Relaxed surfaces of HfSe2 (P-3m1)

Miller indices refer to the conventional cell with roughly a = 3.7 Å, c = 6.2 Å. A slab's termination, or an adsorbate's site, needn't be the most stable one. Unless it was free, the lattice is the bulk crystal's, which may come from another functional.

A (0001) slab (2 Hf and 4 Se atoms), relaxed in r2SCAN+D4:
6
Lattice="3.7605 0 0 -1.8803 3.2567 0 0 0 24.4129" pbc="T T F"
Se 1.88 1.086 7.499
Hf 0 0 9.053
Se 0 2.171 10.608
Se 1.88 1.086 13.805
Hf 0 0 15.36
Se 0 2.171 16.914
